Relaxed structures: R-3m Sr2NBr(10-11) on P63/mmc MoTe2(0001)

4 cells of Sr2NBr(10-11) on 11 of MoTe2(0001), with [2-31-1] along [5-4-10]; the film is strained by +4.4% and −0.9% in the plane and −0.7% along its normal. The learned potential PET-MAD placed the film on the substrate, for up to three pairs of terminations. DFT then relaxed up to 6 Å on each side of the interface, with the rest of the substrate held and the rest of the film rigid, and the same atoms of each slab alone.

The interface (24 Br, 44 Mo, 24 N, 48 Sr and 88 Te atoms), relaxed in r2SCAN+rVV10:
228
Lattice="-1.7729 9.2123 0 -12.4104 -3.0708 0 0 0 61.44" pbc="T T F"
Te -10.642 -2.047 6.959
Te -12.415 1.024 6.959
Te -8.87 1.024 6.959
Te -5.324 1.024 6.959
Te -1.778 1.024 6.959
Te -10.642 4.094 6.959
Te -7.097 4.094 6.959
Te -3.551 4.094 6.959
Te -8.87 7.165 6.959
Te -5.324 7.165 6.959
Te -1.778 7.165 6.959
Mo -12.417 -1.023 8.749
Mo -8.872 -1.023 8.749
Mo -5.326 -1.023 8.749
Mo -10.644 2.048 8.749
Mo -7.099 2.048 8.749
Mo -3.553 2.048 8.749
Mo -12.417 5.119 8.749
Mo -8.872 5.119 8.749
Mo -5.326 5.119 8.749
Mo -1.78 5.119 8.749
Mo -3.553 8.19 8.749
Te -10.643 -2.047 10.543
Te -12.416 1.024 10.543
Te -8.87 1.023 10.543
Te -5.325 1.024 10.543
Te -1.779 1.024 10.543
Te -10.643 4.094 10.543
Te -7.098 4.094 10.543
Te -3.552 4.094 10.543
Te -8.87 7.165 10.543
Te -5.325 7.165 10.543
Te -1.779 7.165 10.543
Te -12.41 -1.024 14.021
Te -8.865 -1.024 14.021
Te -5.319 -1.024 14.021
Te -10.637 2.047 14.021
Te -7.092 2.047 14.021
Te -3.546 2.047 14.021
Te -12.41 5.118 14.021
Te -8.865 5.118 14.021
Te -5.319 5.118 14.021
Te -1.773 5.118 14.021
Te -3.546 8.189 14.021
Mo -10.637 -2.047 15.816
Mo -12.41 1.024 15.816
Mo -8.865 1.024 15.816
Mo -5.319 1.024 15.816
Mo -1.773 1.024 15.816
Mo -10.637 4.094 15.816
Mo -7.092 4.094 15.816
Mo -3.546 4.094 15.816
Mo -8.865 7.165 15.816
Mo -5.319 7.165 15.816
Mo -1.773 7.165 15.816
Te -12.41 -1.024 17.611
Te -8.865 -1.024 17.611
Te -5.319 -1.024 17.611
Te -10.637 2.047 17.611
Te -7.092 2.047 17.611
Te -3.546 2.047 17.611
Te -12.41 5.118 17.611
Te -8.865 5.118 17.611
Te -5.319 5.118 17.611
Te -1.773 5.118 17.611
Te -3.546 8.189 17.611
Te -10.637 -2.047 21.14
Te -12.41 1.024 21.14
Te -8.865 1.024 21.14
Te -5.319 1.024 21.14
Te -1.773 1.024 21.14
Te -10.637 4.094 21.14
Te -7.092 4.094 21.14
Te -3.546 4.094 21.14
Te -8.865 7.165 21.14
Te -5.319 7.165 21.14
Te -1.773 7.165 21.14
Mo -12.41 -1.024 22.936
Mo -8.865 -1.024 22.936
Mo -5.319 -1.024 22.936
Mo -10.637 2.047 22.936
Mo -7.092 2.047 22.936
Mo -3.546 2.047 22.936
Mo -12.41 5.118 22.936
Mo -8.865 5.118 22.936
Mo -5.319 5.118 22.936
Mo -1.773 5.118 22.936
Mo -3.546 8.189 22.936
Te -10.637 -2.047 24.731
Te -12.41 1.024 24.731
Te -8.865 1.024 24.731
Te -5.319 1.024 24.731
Te -1.773 1.024 24.731
Te -10.637 4.094 24.731
Te -7.092 4.094 24.731
Te -3.546 4.094 24.731
Te -8.865 7.165 24.731
Te -5.319 7.165 24.731
Te -1.773 7.165 24.731
Te -5.31 -1.065 28.197
Te -12.396 -1.032 28.22
Te -8.852 -1.031 28.227
Te -7.073 2.039 28.184
Te -3.526 2.021 28.207
Te -10.641 2.053 28.21
Te -12.385 5.111 28.223
Te -8.854 5.099 28.221
Te -5.289 5.102 28.216
Te -1.747 5.094 28.218
Te -3.538 8.169 28.205
Mo -10.639 -2.056 30.017
Mo -12.383 1.011 30.027
Mo -5.316 0.979 29.976
Mo -1.755 0.995 30.005
Mo -8.859 1.056 29.983
Mo -10.617 4.079 30.032
Mo -7.069 4.072 29.994
Mo -3.519 4.065 30.012
Mo -8.837 7.143 30.018
Mo -5.315 7.154 30.011
Mo -1.761 7.153 29.992
Te -8.853 -0.984 31.744
Te -12.409 -1.041 31.82
Te -5.308 -1.039 31.818
Te -10.613 2.035 31.828
Te -7.063 2.025 31.786
Te -3.551 1.987 31.76
Te -12.414 5.101 31.802
Te -8.817 5.088 31.804
Te -5.294 5.096 31.789
Te -1.752 5.123 31.79
Te -3.529 8.164 31.798
Br -3.146 3.615 34.721
Br -10.265 6.529 34.681
Sr -11.585 -2.479 35.132
Sr -8.993 0.445 35.127
Sr -6.266 3.68 35.123
Sr -3.694 6.63 35.142
N -1.398 -0.286 36.189
N -11.183 -0.239 36.204
N -8.481 2.763 36.18
N -5.893 5.917 36.219
Sr -1.353 2.307 36.913
Sr -8.443 5.37 36.923
Sr -3.98 -0.787 36.979
Sr -11.051 2.28 36.96
Br -7.22 -0.761 37.618
Br -1.885 5.398 37.647
Br -4.68 2.225 37.679
Br -11.772 5.293 37.698
Sr -10.517 -0.839 38.495
Sr -7.837 2.241 38.481
Sr -5.196 5.303 38.496
Sr -2.52 8.392 38.487
N -10.355 1.683 39.375
N -0.613 1.696 39.393
N -7.704 4.762 39.395
N -5.044 7.827 39.38
Sr -12.808 1.081 40.272
Sr -3.057 1.081 40.272
Sr -10.149 4.152 40.272
Sr -7.489 7.223 40.272
Br -8.979 -1.988 41.023
Br -6.32 1.083 41.023
Br -13.411 4.154 41.023
Br -3.66 4.154 41.023
Sr -12.246 -1.99 41.776
Sr -9.587 1.081 41.776
Sr -6.928 4.152 41.776
Sr -4.268 7.222 41.776
N -12.065 0.476 42.691
N -2.314 0.476 42.691
N -9.405 3.546 42.691
N -6.746 6.617 42.691
Sr -4.795 -0.128 43.605
Sr -11.886 2.943 43.605
Sr -2.135 2.943 43.605
Sr -9.227 6.013 43.605
Br -8.058 -0.126 44.356
Br -5.398 2.945 44.356
Br -12.49 6.016 44.356
Br -2.739 6.016 44.356
Sr -11.325 -0.128 45.109
Sr -1.574 -0.128 45.109
Sr -8.665 2.942 45.109
Sr -6.006 6.013 45.109
N -4.051 -0.734 46.023
N -11.143 2.337 46.023
N -1.392 2.337 46.023
N -8.484 5.408 46.023
Sr -6.533 -1.337 46.937
Sr -3.873 1.734 46.937
Sr -10.965 4.804 46.937
Sr -1.214 4.804 46.937
Br -9.795 -1.335 47.688
Br -7.136 1.736 47.688
Br -4.477 4.807 47.688
Br -1.817 7.877 47.688
Sr -10.403 1.733 48.441
Sr -0.652 1.733 48.441
Sr -7.744 4.804 48.441
Sr -5.085 7.875 48.441
N -12.85 1.121 49.331
N -3.101 1.133 49.335
N -10.193 4.204 49.335
N -7.531 7.263 49.331
Sr -5.629 0.55 50.225
Sr -12.72 3.621 50.225
Sr -2.907 3.65 50.186
Sr -9.998 6.721 50.186
Br -11.592 -2.545 51.11
Br -8.857 0.579 51.085
Br -6.273 3.597 51.11
Br -3.538 6.72 51.085
Sr -2.442 0.567 51.743
Sr -9.534 3.638 51.743
Sr -12.097 0.528 51.901
Sr -6.778 6.669 51.901
N -2.314 3.075 52.514
N -9.406 6.146 52.514
N -5.022 0.049 52.555
N -12.113 3.119 52.555
Sr -7.308 -0.812 53.507
Sr -4.525 2.406 53.501
Sr -1.989 5.329 53.507
Sr -11.617 5.477 53.501
Br -10.306 -0.797 54.496
Br -4.987 5.345 54.496

The strained slab of R-3m Sr2NBr(10-11) alone (24 Br, 24 N and 48 Sr atoms), relaxed in r2SCAN+rVV10:
96
Lattice="-1.7729 9.2123 0 -12.4104 -3.0708 0 0 0 33.6" pbc="T T F"
Br -3.146 3.599 6.645
Br -10.238 6.671 6.643
Sr -11.456 -2.543 7.667
Sr -8.923 0.377 7.687
Sr -6.137 3.597 7.667
Sr -3.604 6.518 7.687
N -8.413 2.732 8.623
N -3.096 8.873 8.623
N -11.134 -0.296 8.671
N -5.815 5.845 8.67
Sr -1.333 2.257 9.275
Sr -8.425 5.328 9.273
Sr -3.917 -0.844 9.428
Sr -11.01 2.227 9.429
Br -7.172 -0.813 10.03
Br -4.578 2.213 10.05
Br -11.669 5.284 10.049
Br -1.853 5.329 10.03
Sr -7.808 2.232 10.939
Sr -2.49 8.373 10.939
Sr -10.528 -0.868 10.977
Sr -5.21 5.273 10.977
N -10.339 1.662 11.82
N -0.592 1.666 11.821
N -7.683 4.736 11.822
N -5.02 7.803 11.82
Sr -12.788 1.057 12.713
Sr -3.037 1.057 12.713
Sr -10.129 4.128 12.713
Sr -7.47 7.199 12.713
Br -8.96 -2.011 13.464
Br -6.3 1.06 13.464
Br -13.392 4.13 13.464
Br -3.641 4.13 13.464
Sr -12.227 -2.014 14.218
Sr -9.568 1.057 14.218
Sr -6.908 4.128 14.218
Sr -4.249 7.199 14.218
N -12.045 0.452 15.132
N -2.294 0.452 15.132
N -9.386 3.523 15.132
N -6.726 6.593 15.132
Sr -4.775 -0.152 16.046
Sr -11.867 2.919 16.046
Sr -2.116 2.919 16.046
Sr -9.207 5.99 16.046
Br -8.038 -0.15 16.797
Br -5.379 2.921 16.797
Br -12.47 5.992 16.797
Br -2.719 5.992 16.797
Sr -11.305 -0.152 17.55
Sr -1.554 -0.152 17.55
Sr -8.646 2.919 17.55
Sr -5.987 5.989 17.55
N -4.032 -0.757 18.465
N -11.124 2.313 18.465
N -1.373 2.313 18.465
N -8.464 5.384 18.465
Sr -6.513 -1.361 19.378
Sr -3.854 1.71 19.378
Sr -10.945 4.781 19.378
Sr -1.194 4.781 19.378
Br -9.776 -1.359 20.13
Br -7.117 1.712 20.13
Br -4.457 4.783 20.13
Br -1.798 7.854 20.13
Sr -10.384 1.71 20.883
Sr -0.633 1.71 20.883
Sr -7.724 4.78 20.883
Sr -5.065 7.851 20.883
N -12.831 1.098 21.773
N -3.082 1.109 21.777
N -10.173 4.18 21.777
N -7.512 7.239 21.773
Sr -2.887 3.626 22.627
Sr -9.979 6.697 22.627
Sr -5.609 0.526 22.666
Sr -12.701 3.597 22.666
Br -8.838 0.555 23.527
Br -3.519 6.697 23.527
Br -11.572 -2.568 23.551
Br -6.254 3.573 23.551
Sr -2.423 0.543 24.184
Sr -9.514 3.614 24.184
Sr -12.077 0.504 24.342
Sr -6.759 6.646 24.342
N -5.002 0.025 24.996
N -12.094 3.096 24.996
N -2.295 3.052 24.956
N -9.386 6.122 24.956
Sr -7.288 -0.836 25.948
Sr -4.506 2.382 25.942
Sr -1.969 5.306 25.948
Sr -11.597 5.453 25.942
Br -10.287 -0.821 26.938
Br -4.968 5.321 26.938
